Relaxed structures from a DFT study of interstitial H near the interface of amorphous SiO2 on amorphous InGaZnO4 (model 2)

They can include metastable forms and reference structures, such as a clean host or a free molecule. Learned potentials proposed many of the starting structures, and made any amorphous part.

A periodic cell (Ga40HIn40O300Si70Zn40, charge +1), relaxed in HSE06:
491
Lattice="11 11 0 -11 11 0 0 0 26.7144" pbc="T T T"
O -7.508 9.106 0.011
In -2.644 5.728 0.05
In -0.014 9.049 0.053
O -4.042 12.416 0.133
O 6.95 12.421 0.141
In -2.673 16.698 0.056
In 0.011 20.04 0.072
O 3.53 9.052 0.162
Zn -1.988 12.152 0.212
Zn 9.013 12.156 0.196
O -3.779 3.921 0.531
Zn -0.297 3.528 0.61
Zn -0.294 14.512 0.624
O -3.786 14.906 0.552
O -4.312 6.884 0.686
O 6.696 6.873 0.758
O -4.207 9.438 0.895
O 6.827 9.452 0.913
Zn -5.129 11.104 0.897
Zn 5.873 11.112 0.945
O -1.259 10.552 0.984
O 9.758 10.563 0.971
Ga -8.451 10.549 1.064
Ga 2.54 10.521 1.127
Zn 2.663 7.565 1.243
Zn 2.71 18.6 1.176
O -1.242 7.847 1.301
O -1.194 18.872 1.362
O -1.499 2.404 1.744
Zn 2.34 2.596 1.719
Zn 2.338 13.57 1.736
O 3.984 17.289 1.696
O 3.972 6.272 1.751
O 1.459 9.173 1.837
O -6.764 11.008 1.77
O 4.232 11.022 1.818
O -1.498 13.394 1.762
O 1.503 20.18 1.784
O 0.984 4.084 2.021
O 0.985 15.074 2.033
O -1.944 5.341 2.052
O -9.352 11.873 2.131
O -1.948 16.342 2.058
In -2.501 9.24 2.242
O 1.635 11.857 2.171
Zn -0.28 6.571 2.329
In 8.526 9.239 2.258
Zn -0.266 17.534 2.334
Zn -0.428 0.761 2.404
Zn -0.444 11.747 2.437
In -3.103 3.437 2.576
In -5.245 6.66 2.573
In 5.735 6.679 2.623
In -3.093 14.438 2.598
O 1.513 17.838 2.933
O 1.496 6.841 2.969
O -7.507 14.348 3.007
O 3.518 14.357 2.972
In 2.857 5.277 3.23
In 2.872 16.28 3.181
O -3.524 7.646 3.433
O -4.383 13.034 3.4
O 6.605 13.031 3.388
O 7.475 7.659 3.454
Ga -6.426 10.272 3.451
Ga 4.555 10.277 3.501
O -2.057 10.806 3.537
O 8.931 10.826 3.52
O -4.232 5.08 3.643
Ga 1.662 19.594 3.611
Ga 1.665 8.594 3.661
O -7.445 8.767 3.718
O -4.237 16.089 3.651
In 0.087 3.624 3.821
Ga -2.496 5.989 3.798
O 3.554 8.762 3.771
O -4.632 10.201 3.764
O 6.349 10.204 3.81
In 0.095 14.62 3.838
Ga -2.498 17.002 3.799
Zn -6.186 13.407 4.019
Zn 4.805 13.414 4.03
O 0.162 1.645 4.206
Zn -9.075 11.829 4.236
O 0.164 12.645 4.243
Zn 1.916 11.826 4.278
O -1.844 4.064 4.363
O -0.924 6.72 4.403
Ga -3.623 11.67 4.414
Ga 7.377 11.672 4.394
O -1.838 15.06 4.376
O 4.462 17.271 4.409
O -0.917 17.706 4.408
O 4.433 6.264 4.481
O -7.126 11.626 4.49
O 3.86 11.636 4.536
O 0.939 21.012 4.59
O 0.942 10.002 4.654
O 1.546 4.663 5.083
Zn -4.098 8.686 5.103
Zn 6.889 8.696 5.13
Zn 10.093 11.113 5.12
O 1.549 15.657 5.096
Zn -0.901 11.095 5.152
Ga -5.246 16.147 5.334
Ga 5.746 16.154 5.329
Ga -7.268 7.719 5.445
Ga 3.734 7.709 5.538
O 1.808 18.79 5.529
O 1.817 7.777 5.589
O -2.366 12.339 5.647
O 8.612 12.346 5.631
O -6.415 14.656 5.607
O 4.568 14.679 5.587
O -5.949 9.005 5.965
O 5.034 9.011 6.031
Ga 2.776 3.628 6.114
In 0.26 6.371 6.09
O -4.345 6.721 6.149
O 6.65 6.749 6.12
O -2.675 9.557 6.105
O 8.313 9.597 6.109
Ga 2.783 14.641 6.147
In 0.277 17.352 6.09
O -4.817 11.964 6.246
O -8.652 12.825 6.247
O 6.157 11.984 6.315
O 2.355 12.834 6.305
In -2.003 3.249 6.358
O -3.956 4.226 6.431
In -1.98 14.246 6.383
O -3.935 15.243 6.41
Ga 1.121 20.495 6.435
Ga 1.112 9.502 6.501
In -6.66 11.042 6.493
In 4.308 11.077 6.557
O 0.008 10.992 6.939
O 0.001 21.978 6.891
O 3.96 17.696 7.034
O -1.445 5.331 7.059
O -1.435 16.324 7.077
O 3.991 6.685 7.166
Zn -4.844 13.7 7.248
O -0.138 3.036 7.308
Ga -3.257 5.792 7.344
O -8.285 9.891 7.252
O 2.711 9.872 7.322
Zn -3.132 11.39 7.281
Zn 7.862 11.405 7.275
Zn 6.177 13.695 7.329
Ga -3.23 16.834 7.282
Ga 0.871 1.513 7.363
Ga 0.881 12.521 7.423
O -0.15 14.032 7.404
O -0.095 19.341 7.424
Zn -5.439 7.744 7.491
Zn 5.611 7.755 7.536
O -0.113 8.339 7.469
Ga -1.938 8.833 7.579
Ga -1.895 19.879 7.556
O 2.797 4.099 7.879
O 2.84 15.129 7.907
O -2.958 13.29 8.13
O 1.05 6.112 8.194
O 8.097 13.296 8.151
O 1.059 17.102 8.165
O -2.742 18.44 8.309
Ga 2.93 5.903 8.419
O -2.759 7.389 8.363
Ga 2.969 16.963 8.369
Zn -0.121 4.556 8.503
O -6.569 11.606 8.567
O 4.393 11.616 8.64
Zn -0.104 15.565 8.599
O -2.608 10.124 8.78
O 8.446 10.164 8.785
Zn -7.655 13.445 8.792
Zn 3.319 13.517 8.9
O -9.373 12.473 9.036
O -5.594 14.089 8.993
O -3.895 16.407 9.012
O -3.782 5.245 9.102
O -5.556 8.75 9.052
O 5.467 8.75 9.108
O 1.621 12.494 9.11
O 5.425 14.06 9.066
In -7.444 9.689 9.156
In 3.579 9.685 9.217
Ga 0.655 18.813 9.21
Ga 0.662 7.825 9.256
O 2.566 18.733 9.548
O 2.596 7.693 9.625
Ga -2.328 2.746 9.819
Ga -2.418 13.717 9.812
O 4.173 16.767 9.815
Ga -2.339 17.26 9.814
Ga -2.282 6.217 9.851
Ga -5.334 15.677 9.87
Ga 5.66 15.665 9.941
O 0.546 9.591 10.048
Zn -1.135 10.58 9.997
Zn 9.924 10.661 9.996
O 0.523 20.568 10.017
O -1.416 4.438 10.107
O 3.91 5.458 10.053
O -1.575 15.437 10.116
O -0.956 1.589 10.232
In 7.125 9.102 10.247
O -1.076 12.523 10.221
O -0.693 18.097 10.234
O -0.671 7.112 10.288
In -3.949 8.996 10.285
In -5.701 12.336 10.378
In 5.265 12.345 10.447
Ga 0.823 2.029 10.555
Ga 0.657 13.016 10.554
O -7.392 13.477 10.787
O 3.683 13.634 10.882
O 1.009 14.81 10.923
O 1.201 3.756 11.129
O -7.513 10.506 11.051
O 3.51 10.541 11.106
O -3.678 13.185 11.092
O 7.443 13.241 11.139
Ga 3.666 18.065 11.143
O -3.148 7.167 11.195
O -3.146 18.268 11.164
Ga 3.546 7.082 11.254
O -4.882 10.649 11.307
O 6.189 10.702 11.318
Ga 3.051 4.063 11.469
O -2.255 9.772 11.503
O 8.809 9.84 11.532
O -4.936 15.842 11.641
In -9.424 10.038 11.738
Ga 2.716 14.891 11.704
In 1.557 10.142 11.782
O 5.897 15.775 11.771
Zn -0.293 4.778 11.874
O 5.16 7.811 11.938
O -5.751 7.863 11.89
Zn -0.472 15.704 11.914
O 0.946 1.019 12.084
O 0.902 12.119 12.13
In -1.346 19.005 12.243
In -1.389 7.998 12.288
O 2.975 16.662 12.257
O 2.651 19.222 12.291
O 2.782 5.71 12.382
O 2.604 8.295 12.37
In -3.312 11.456 12.386
In 7.776 11.513 12.4
Zn -4.199 14.426 12.706
Zn 6.882 14.421 12.698
In -4.355 6.463 12.793
In -6.608 9.631 12.757
In 4.351 9.614 12.814
O -0.276 17.343 12.843
In -4.316 17.487 12.756
O -0.319 6.345 12.908
O -6.913 14.634 13.108
Zn 1.444 17.986 13.185
Zn 1.352 7.098 13.316
O 0.271 20.129 13.335
O 0.264 9.095 13.363
H -6.987 13.723 13.405
O -4.747 12.773 13.497
O 6.321 12.77 13.519
O 2.601 14.421 13.478
O -0.82 3.535 13.574
O -0.696 14.478 13.621
O -2.973 15.75 13.57
O -3.073 4.806 13.66
In 0.415 1.918 13.805
O -2.897 7.657 13.85
O -8.514 10.427 13.817
O 2.417 10.522 13.832
O 9.248 11.763 13.825
O -2.86 18.643 13.834
O -2.028 11.657 13.878
In 0.929 13.137 13.914
O -5.455 10.441 14.229
O 5.546 10.444 14.225
In 3.53 5.21 14.296
In 3.474 16.084 14.287
O -5.752 6.253 14.443
O 5.336 6.319 14.449
Si -9.818 9.831 14.505
Si 1.123 9.886 14.528
Si -1.93 4.156 14.611
Si -1.872 15.096 14.587
O 1.941 2.939 14.745
Si -5.356 11.95 14.764
Si 5.645 11.953 14.765
O 2.183 6.536 15.147
O -10.744 11.081 15.108
O 0.155 11.085 15.059
O 2.153 17.482 15.086
Si -1.484 10.967 15.192
Si 9.588 10.982 15.19
O -6.809 12.595 15.16
O 4.226 12.598 15.214
O 8.956 9.537 15.328
Si -2.874 8.126 15.397
O -2.023 9.479 15.433
O -2.734 14.003 15.421
Si -2.822 19.127 15.374
O -2.729 3.017 15.453
O -7.011 8.221 15.692
O 4.049 8.265 15.697
O 1.669 13.437 15.743
O -1.174 5.002 15.785
Si -5.723 7.246 15.757
Si 5.332 7.279 15.775
O -4.435 8.176 15.847
O 1.457 8.942 15.791
Si -7.926 13.545 15.802
O -1.184 15.988 15.777
O 1.41 19.88 15.777
O 6.643 8.173 15.904
O 3.85 4.023 16.139
Si 2.539 7.803 16.116
O -4.419 12.125 16.082
O 6.633 12.073 16.061
Si 3.195 13.413 16.136
Si 2.488 18.726 16.084
O 3.873 14.998 16.177
O -2.207 7.195 16.515
O -1.83 11.792 16.526
O 9.217 11.822 16.494
Si 7.972 12.85 16.518
Si -3.033 12.855 16.506
O -2.059 18.259 16.478
O -5.898 6.216 16.992
O 5.087 6.219 16.981
Si -1.627 5.83 17.109
O -8.533 12.982 17.149
Si -1.627 16.835 17.087
Si 4.632 4.74 17.427
Si 4.657 15.739 17.45
O 2.545 7.522 17.684
O 3.214 12.929 17.664
O 2.476 18.434 17.654
O -5.117 14.862 17.845
O 5.929 14.876 17.845
O -2.845 16.114 17.874
O -2.747 5.036 17.957
O 7.961 13.398 18.029
O -3.033 13.454 18.002
O -0.449 6.189 18.154
O -0.496 17.127 18.202
O 0.463 0.77 18.339
O 0.798 11.762 18.403
Si -3.61 3.812 18.541
Si -3.631 14.854 18.502
Si 1.744 1.763 18.558
O 3.605 4.782 18.641
O 3.658 15.816 18.684
Si 2.071 12.741 18.785
O 1.249 3.162 19.186
O -1.093 9.77 19.233
Si 2.524 18.88 19.209
Si 2.572 7.883 19.258
O 1.45 14.149 19.276
O -1.189 20.708 19.314
O -8.061 9.421 19.41
O 3.022 9.401 19.536
O -8.156 12.054 19.512
Si -0.11 11.046 19.552
Si 10.737 11.029 19.587
Si -0.167 6.539 19.719
O 1.119 7.5 19.819
Si -0.172 17.501 19.752
O 1.083 18.508 19.805
O 3.621 6.964 20.049
O 2.947 12.037 19.953
O 3.607 18.032 20.032
O -3.669 3.842 20.143
O -3.657 14.887 20.108
Si 3.747 5.371 20.155
Si 3.794 16.447 20.177
Si -8.444 10.69 20.343
O -1.047 12.131 20.326
O -1.331 7.428 20.418
O 9.807 12.091 20.389
O 0.068 5.122 20.489
O 0.136 16.097 20.514
O -1.333 18.368 20.497
Si 1.171 3.936 20.61
Si -1.702 8.997 20.569
O 0.983 10.51 20.631
O -10.034 10.615 20.571
Si 2.581 10.588 20.553
Si 1.282 14.953 20.67
Si -1.733 19.929 20.672
O -5.812 16.14 20.764
O 5.255 16.266 20.758
O -3.294 9.073 20.904
O 2.582 4.641 20.983
O 7.684 8.99 21.044
O 2.661 15.719 21.053
Si -4.53 15.404 21.373
Si 6.481 15.45 21.383
O 0.908 2.8 21.726
O -1.174 9.978 21.803
O -7.714 10.772 21.755
Si 9.349 11.544 21.849
O -3.21 11.55 21.849
Si -1.591 11.589 21.762
O 1.015 13.832 21.799
O 9.829 9.946 21.867
O 3.189 10.494 22.016
O 7.735 11.476 21.973
O -3.644 5.471 22.233
O -5.344 9.911 22.211
Si -3.751 10.028 22.163
O -5.096 14.17 22.245
O -3.692 16.446 22.242
Si 7.216 9.952 22.292
O 5.855 14.253 22.26
O 5.628 9.819 22.373
Si -6.6 10.637 22.901
O -0.954 12.501 22.923
O -0.996 1.49 22.972
Si 4.399 10.603 23.052
Si 0.427 2.252 23.161
Si 0.463 13.245 23.188
O -2.191 7.415 23.345
O -1.373 5.013 23.385
O 4.901 12.092 23.387
O -1.415 15.957 23.407
O -2.21 18.362 23.383
Si -2.736 5.892 23.497
O -6.093 12.061 23.466
Si -2.777 16.841 23.512
Si -5.672 13.602 23.624
Si 5.304 13.625 23.619
O -3.171 9.734 23.656
O 7.834 9.678 23.772
O -9.633 12.227 24.008
O 1.375 12.205 24.047
O -7.197 9.795 24.132
O 0.468 3.495 24.172
O 3.941 14.34 24.183
O -7.027 14.356 24.161
O 0.448 14.466 24.226
O 0.948 6.011 24.284
O 0.913 16.984 24.289
Si -2.146 8.679 24.355
O 3.893 9.934 24.417
Si -2.132 19.604 24.418
Si -0.221 4.905 24.482
Si -0.252 15.876 24.499
O 3.222 7.367 24.804
O -0.718 9.185 24.837
O -4.529 13.82 24.758
O 6.451 13.821 24.755
O 3.224 18.296 24.772
O -3.455 5.637 24.888
O -3.503 16.592 24.9
O -0.696 20.108 24.862
Si -7.025 8.655 25.259
Si 2.066 6.387 25.388
O -5.433 8.376 25.408
Si 4.008 8.664 25.394
Si 2.049 17.355 25.379
O 5.589 8.322 25.48
Si 1.193 1.3 25.634
Si 3.467 3.53 25.684
Si 1.202 12.263 25.67
Si 3.453 14.51 25.71
O -2.862 8.19 25.753
O -2.829 19.098 25.823
O 2.787 4.977 25.889
O 2.745 15.943 25.907
O -0.782 4.911 26.022
O -0.809 15.895 26.042
O -0.224 1.865 26.163
O 2.366 2.394 26.221
O -9.484 10.848 26.248
O -0.212 12.832 26.203
O 1.528 10.807 26.286
O 2.375 13.356 26.259
Si -4.649 13.877 26.374
Si 6.347 13.882 26.373
Si -4.281 8.237 26.506
O 1.316 7.154 26.594
Si 6.746 8.215 26.569
O 1.323 18.146 26.582
O -6.253 14.16 26.652
O 4.747 14.166 26.665

A periodic cell (Ga40HIn40O300Si70Zn40, charge -1), relaxed in HSE06:
491
Lattice="11 11 0 -11 11 0 0 0 26.7144" pbc="T T T"
In -2.667 5.674 0.048
In -2.661 16.679 0.043
In -0.003 9.043 0.086
O -7.464 9.069 0.136
O 3.531 9.072 0.12
O -4.056 12.394 0.127
O 6.948 12.387 0.132
In 0.002 20.044 0.09
Zn -1.992 12.144 0.208
Zn 9.009 12.145 0.213
O -3.775 3.878 0.519
O -3.778 14.887 0.521
Zn -0.298 3.51 0.626
Zn -0.298 14.509 0.628
O -4.281 6.861 0.738
O 6.713 6.86 0.72
O -4.176 9.433 0.915
O 6.829 9.431 0.907
O -1.253 10.556 0.987
O 9.751 10.558 0.991
Zn -5.12 11.093 0.955
Zn 5.88 11.088 0.96
Ga -8.454 10.541 1.116
Ga 2.545 10.541 1.112
Zn 2.682 7.584 1.228
Zn 2.685 18.581 1.239
O -1.215 7.867 1.362
O -1.211 18.871 1.362
O -1.51 2.394 1.746
Zn 2.328 2.584 1.742
O 3.981 6.271 1.701
O -1.514 13.392 1.741
Zn 2.329 13.587 1.741
O 3.987 17.274 1.719
O 1.463 9.187 1.807
O -6.768 11.03 1.81
O 4.231 11.024 1.809
O 1.47 20.186 1.816
O 0.973 4.079 2.034
O 0.973 15.08 2.035
O -1.949 16.333 2.045
O -1.954 5.328 2.054
O -9.365 11.868 2.162
O 1.635 11.87 2.158
Zn -0.28 6.538 2.341
In -2.485 9.241 2.282
In 8.516 9.248 2.28
Zn -0.272 17.541 2.337
Zn -0.445 0.763 2.443
Zn -0.447 11.761 2.436
In -3.1 3.43 2.601
In -5.251 6.667 2.605
In 5.745 6.664 2.585
In -3.102 14.43 2.594
O 1.509 6.844 2.928
O 1.513 17.846 2.942
O -7.481 14.365 2.967
O 3.519 14.366 2.968
In 2.867 5.283 3.202
In 2.872 16.285 3.217
O 7.475 7.651 3.441
O -4.401 13.03 3.394
O 6.602 13.034 3.402
O -3.522 7.648 3.456
Ga -6.441 10.284 3.494
Ga 4.559 10.28 3.496
O -2.077 10.835 3.535
O 8.928 10.84 3.541
O -4.238 5.081 3.647
Ga 1.627 8.598 3.635
O -4.237 16.083 3.632
Ga 1.641 19.601 3.646
O -7.464 8.778 3.737
O 3.523 8.777 3.715
Ga -2.498 5.983 3.81
O -4.644 10.206 3.776
O 6.361 10.216 3.764
Ga -2.5 16.99 3.793
In 0.089 3.643 3.851
In 0.093 14.64 3.852
Zn -6.2 13.422 4.028
Zn 4.8 13.42 4.027
O 0.154 1.663 4.228
O 0.15 12.659 4.221
Zn -9.091 11.842 4.286
Zn 1.906 11.839 4.28
O -1.849 4.06 4.381
O 4.453 6.286 4.402
O -0.911 6.693 4.401
Ga -3.647 11.681 4.438
Ga 7.358 11.687 4.446
O -1.848 15.062 4.366
O 4.453 17.286 4.429
O -0.914 17.699 4.394
O -7.139 11.644 4.521
O 3.858 11.643 4.519
O 0.913 10.022 4.61
O 0.922 21.024 4.619
O 1.551 4.672 5.085
Zn -4.111 8.692 5.125
Zn 6.894 8.698 5.111
Zn -0.923 11.109 5.146
O 1.555 15.675 5.082
Zn 10.079 11.119 5.155
Ga -5.262 16.168 5.322
Ga 5.742 16.162 5.337
Ga 3.711 7.74 5.439
Ga -7.277 7.74 5.471
O 1.78 7.795 5.534
O 1.792 18.801 5.546
O -6.441 14.692 5.585
O 4.56 14.684 5.587
O -2.378 12.357 5.651
O 8.627 12.37 5.663
O 5.027 9.034 5.939
O -5.963 9.031 5.984
Ga 2.771 3.655 6.147
In 0.232 6.361 6.134
O -4.361 6.742 6.138
O 6.641 6.744 6.119
O -2.676 9.577 6.091
O 8.329 9.579 6.085
Ga 2.77 14.651 6.146
In 0.248 17.378 6.114
O -4.825 11.982 6.251
O 6.176 11.975 6.26
O -8.659 12.851 6.265
O 2.327 12.85 6.264
In -1.969 3.272 6.421
O -3.956 4.239 6.408
In -1.988 14.262 6.389
O -3.951 15.241 6.386
Ga 1.094 9.503 6.458
In -6.675 11.081 6.537
In 4.324 11.073 6.53
Ga 1.1 20.514 6.47
O 0.009 0.009 6.916
O -0.001 10.998 6.913
O 3.957 6.703 7.002
O 3.957 17.711 7.045
O -1.458 5.326 7.078
O -1.443 16.331 7.06
Ga -3.258 5.811 7.321
O -8.296 9.908 7.271
O 2.697 9.904 7.254
Zn -3.134 11.414 7.301
Zn 7.868 11.414 7.307
Zn -4.834 13.713 7.277
Zn 6.161 13.71 7.285
Ga -3.249 16.819 7.297
Ga 0.892 1.525 7.413
O -0.124 3.049 7.425
O -0.13 8.345 7.431
Ga 0.871 12.524 7.403
O -0.141 14.048 7.372
O -0.126 19.359 7.441
Zn -5.438 7.755 7.512
Zn 5.546 7.764 7.476
Ga -1.952 8.854 7.578
Ga -1.955 19.862 7.58
O 2.796 4.149 7.904
O 2.812 15.147 7.899
O -2.949 13.305 8.135
O 8.042 13.306 8.143
O 1.053 6.116 8.173
O 1.046 17.116 8.163
Ga 2.963 5.995 8.348
O -2.777 7.408 8.34
O -2.778 18.407 8.323
Ga 2.946 16.986 8.371
O -6.568 11.627 8.608
O 4.367 11.671 8.588
Zn -0.079 15.55 8.611
Zn 0.054 4.496 8.727
O -2.627 10.14 8.774
O 8.365 10.139 8.775
Zn -7.661 13.544 8.9
Zn 3.297 13.533 8.887
O 5.427 8.846 8.978
O -5.619 14.098 8.989
O 5.401 14.098 9.013
O -3.791 16.267 9.022
O -3.832 5.293 9.062
O -5.566 8.761 9.071
O -9.335 12.472 9.083
O 1.6 12.5 9.091
Ga 0.65 7.838 9.222
In -7.444 9.72 9.18
In 3.523 9.739 9.173
Ga 0.642 18.848 9.231
O 2.561 7.765 9.519
O 2.549 18.766 9.541
O 4.217 5.829 9.738
Ga -2.407 2.725 9.826
Ga -2.303 6.206 9.821
Ga -2.442 13.734 9.835
O 4.148 16.788 9.812
Ga -2.308 17.212 9.812
Ga -5.33 15.687 9.879
Ga 5.638 15.687 9.916
O 0.503 9.598 10.011
Zn -1.174 10.581 10.017
Zn 9.792 10.583 10.041
O -1.518 15.41 10.124
O 0.472 20.594 10.059
O -1.056 1.521 10.16
O -1.538 4.414 10.157
O -0.686 7.1 10.232
O -1.097 12.524 10.239
O -0.69 18.096 10.226
In -3.975 8.988 10.337
In 6.957 8.976 10.33
In -5.705 12.372 10.432
In 5.274 12.392 10.399
Ga 0.674 1.981 10.518
Ga 0.645 12.999 10.553
O 1.005 3.819 10.764
O -7.293 13.668 10.881
O 3.69 13.667 10.855
O 1.014 14.794 10.913
Ga 3.711 7.091 11.096
O -7.528 10.576 11.057
O 3.445 10.568 11.057
O -3.71 13.185 11.086
O 7.351 13.182 11.116
O -3.129 7.153 11.19
Ga 3.672 18.08 11.15
O -3.123 18.173 11.173
O -4.897 10.651 11.345
O 6.066 10.693 11.275
O -2.274 9.749 11.512
O 8.674 9.765 11.525
Ga 2.675 3.907 11.665
O 5.311 7.944 11.748
In -9.445 10.127 11.747
In 1.539 10.087 11.747
Ga 2.711 14.896 11.699
O -4.976 15.827 11.66
O 5.912 15.777 11.74
Zn -0.436 4.658 11.935
O -5.725 7.867 11.878
Zn -0.462 15.689 11.925
O 0.886 1.11 12.102
O 0.92 12.094 12.118
O 3.054 5.665 12.176
O 2.969 16.673 12.248
In -1.325 7.946 12.256
O 2.692 8.23 12.265
In -1.373 18.988 12.254
O 2.682 19.266 12.275
In 7.587 11.416 12.445
In -3.283 11.492 12.373
In 4.346 9.624 12.745
In -6.611 9.655 12.737
Zn 6.885 14.409 12.676
O -0.184 6.304 12.827
In -4.329 6.439 12.775
O -0.266 17.334 12.832
In -4.297 17.466 12.768
Zn -4.406 14.471 12.909
Zn 1.579 6.865 13.174
O 0.245 9.111 13.245
Zn 1.423 18.068 13.174
O 0.284 20.068 13.301
O 2.356 3.535 13.413
O -4.754 12.683 13.49
O 6.17 12.845 13.5
O 2.575 14.42 13.471
O -0.745 3.429 13.6
O -2.977 4.743 13.58
O -0.713 14.457 13.607
O -2.983 15.747 13.607
O -2.838 7.576 13.833
O 2.428 10.418 13.807
O -8.593 10.496 13.782
O -1.949 11.666 13.843
In 0.914 2.123 13.905
O 8.898 11.629 13.905
In 0.902 13.112 13.89
O -2.859 18.664 13.854
H -5.802 14.978 14.007
O 5.572 10.476 14.143
In 3.742 4.963 14.187
O 5.301 6.595 14.312
O -5.547 10.4 14.285
In 3.433 16.095 14.273
O -5.749 6.213 14.412
Si 1.113 9.784 14.469
Si 1.115 20.868 14.48
Si -1.878 4.074 14.589
Si -1.879 15.068 14.592
Si 5.592 11.974 14.746
Si -5.411 11.921 14.777
O 2.402 6.428 15.015
O -10.857 11.076 14.995
O 0.185 10.988 15.071
O 2.141 17.516 15.075
Si -1.458 10.944 15.164
Si 9.514 10.947 15.191
O 4.142 12.526 15.227
O -6.818 12.603 15.22
O -2.742 3.001 15.446
Si -2.845 8.084 15.366
O -2.057 9.473 15.374
O -2.74 13.978 15.435
Si -2.832 19.112 15.408
O 9.066 9.439 15.461
O -6.986 8.213 15.649
Si -5.719 7.214 15.718
Si 5.315 7.379 15.723
O 1.383 8.74 15.663
O 1.611 13.428 15.729
O 1.635 2.375 15.751
O -1.172 4.973 15.763
O -4.407 8.106 15.813
O 4.026 8.359 15.768
O -1.145 15.93 15.783
O 1.433 19.932 15.751
O 6.636 8.258 15.931
Si 2.557 7.696 16.023
O 6.573 12.105 16.045
O -4.411 12.063 16.061
Si 3.138 13.394 16.12
Si 2.499 18.771 16.053
Si -7.844 13.403 16.162
O 3.837 14.974 16.155
O 3.765 3.981 16.255
O -2.148 7.198 16.504
O -1.814 11.767 16.5
O 9.17 11.775 16.525
Si -3.043 12.805 16.496
Si 7.95 12.823 16.497
O -2.176 18.136 16.492
O 5.093 6.213 16.846
O -5.926 6.19 16.956
Si -1.63 5.799 17.081
Si -1.6 16.772 17.089
Si 4.64 4.769 17.403
Si 4.623 15.718 17.422
O 2.489 7.422 17.608
O 2.506 18.498 17.63
O -7.812 12.869 17.679
O 3.155 12.938 17.658
O -5.073 14.916 17.787
O 5.885 14.858 17.847
O -2.799 5.035 17.897
O -3.08 13.37 18.008
O 7.927 13.388 18.01
O -2.717 16.002 17.962
O -0.483 6.125 18.171
O -0.438 17.159 18.152
O 0.765 0.767 18.432
O 0.748 11.766 18.415
Si -3.637 3.804 18.506
Si -3.631 14.796 18.501
O 3.711 4.872 18.693
O 3.627 15.813 18.662
Si -8.952 12.74 18.799
Si 2.021 12.749 18.781
Si 2.543 7.89 19.151
Si 2.561 18.898 19.191
O 1.453 3.167 19.269
O -1.125 9.757 19.265
O 1.406 14.16 19.269
O -1.115 20.762 19.262
O -8.023 9.433 19.447
O 2.941 9.44 19.371
Si -0.139 11.033 19.569
Si 10.87 11.035 19.575
Si -0.157 6.519 19.712
Si -0.15 17.526 19.707
O 1.105 7.512 19.76
O 1.127 18.503 19.793
O 2.903 12.049 19.949
O 3.622 7.076 20.02
O -8.095 12.051 19.994
O 3.644 18.031 19.997
O -3.671 3.85 20.114
O -3.726 14.832 20.106
Si 3.812 5.493 20.18
Si 3.787 16.443 20.151
O -1.065 1.117 20.356
O -1.314 7.406 20.443
O -1.068 12.115 20.357
O -1.309 18.412 20.43
O 0.138 5.122 20.498
Si -8.435 10.572 20.53
Si 2.565 10.566 20.482
O 0.116 16.123 20.493
Si -1.698 8.971 20.607
O -10.031 10.489 20.645
O 0.97 10.495 20.632
Si -1.695 19.976 20.601
Si 1.288 3.984 20.656
Si 1.255 14.977 20.656
O 5.239 16.237 20.749
O 5.252 5.32 20.819
O 2.664 4.755 21.038
O -3.287 9.039 20.972
O 7.717 9.042 20.965
O 2.641 15.737 21.032
Si 6.481 15.437 21.362
Si -4.523 15.451 21.369
O 1.01 2.865 21.79
O -1.166 9.962 21.837
O 9.833 9.963 21.835
Si -1.589 11.573 21.799
Si 9.414 11.575 21.798
O 0.989 13.86 21.791
O 3.237 10.401 21.912
O -3.207 11.523 21.912
O 7.796 11.524 21.914
O -7.788 10.414 21.971
O -3.641 5.456 22.219
Si -3.732 9.997 22.233
Si 7.277 9.995 22.232
O 5.868 14.24 22.25
O -3.594 16.438 22.209
O -5.321 9.871 22.322
O 5.69 9.862 22.323
O -5.15 14.26 22.254
O -0.938 1.508 22.937
O -0.947 12.505 22.944
Si -6.584 10.592 23.006
Si 4.413 10.58 22.98
Si 0.477 2.266 23.182
Si 0.47 13.261 23.187
O -6.15 12.103 23.34
O 4.838 12.093 23.326
O -1.378 4.98 23.399
O -2.189 7.382 23.369
O -1.351 15.979 23.399
O -2.17 18.381 23.365
Si -2.744 5.858 23.498
Si -2.718 16.854 23.492
Si -5.714 13.623 23.602
Si 5.29 13.607 23.596
O -3.136 9.708 23.721
O 7.876 9.706 23.718
O -9.608 12.224 24.036
O 1.388 12.216 24.032
O 0.473 3.483 24.225
O 3.948 14.35 24.173
O -7.062 14.354 24.178
O 0.486 14.478 24.232
O 0.938 6.004 24.293
O 3.906 9.893 24.338
O 0.954 17.001 24.297
Si -2.119 8.633 24.395
O -7.069 9.911 24.374
Si -2.108 19.631 24.392
Si -0.225 4.894 24.5
Si -0.207 15.891 24.507
O -4.565 13.783 24.743
O 6.438 13.761 24.74
O 3.225 7.348 24.797
O 3.227 18.359 24.801
O -3.477 5.595 24.88
O -0.687 9.133 24.861
O -3.458 16.592 24.871
O -0.679 20.131 24.866
Si 2.062 6.382 25.392
Si -6.981 8.659 25.377
Si 4.012 8.658 25.36
Si 2.074 17.383 25.399
O -5.405 8.304 25.474
O 5.593 8.319 25.461
Si 1.206 1.282 25.66
Si 3.455 3.526 25.708
Si 1.206 12.282 25.658
Si 3.463 14.522 25.703
O -2.827 8.13 25.794
O -2.826 19.127 25.786
O 2.77 4.971 25.905
O 2.79 15.972 25.905
O -0.79 4.903 26.039
O -0.779 15.904 26.041
O -0.216 1.838 26.186
O -0.215 12.838 26.184
O 2.368 13.387 26.247
O 2.365 2.386 26.253
O -9.455 10.83 26.273
O 1.544 10.831 26.27
Si 6.346 13.844 26.36
Si -4.658 13.854 26.362
Si 6.757 8.212 26.544
O 1.319 7.156 26.593
Si -4.241 8.209 26.557
O 1.328 18.151 26.602
O -6.253 14.161 26.656
O 4.752 14.152 26.653
